Relaxed crystal structures

CrFe3B2 (Fmm2), relaxed in revTPSS:
{"group": "Fmm2", "cell": {"a": 4.102, "b": 7.21, "c": 7.058}, "sites": [["Cr", "4a", 0, 0, 0], ["Fe", "4a", 0, 0, 0.3239], ["Fe", "8c", 0, 0.1633, 0.659], ["B", "8b", 0.25, 0.25, 0.4084]]}
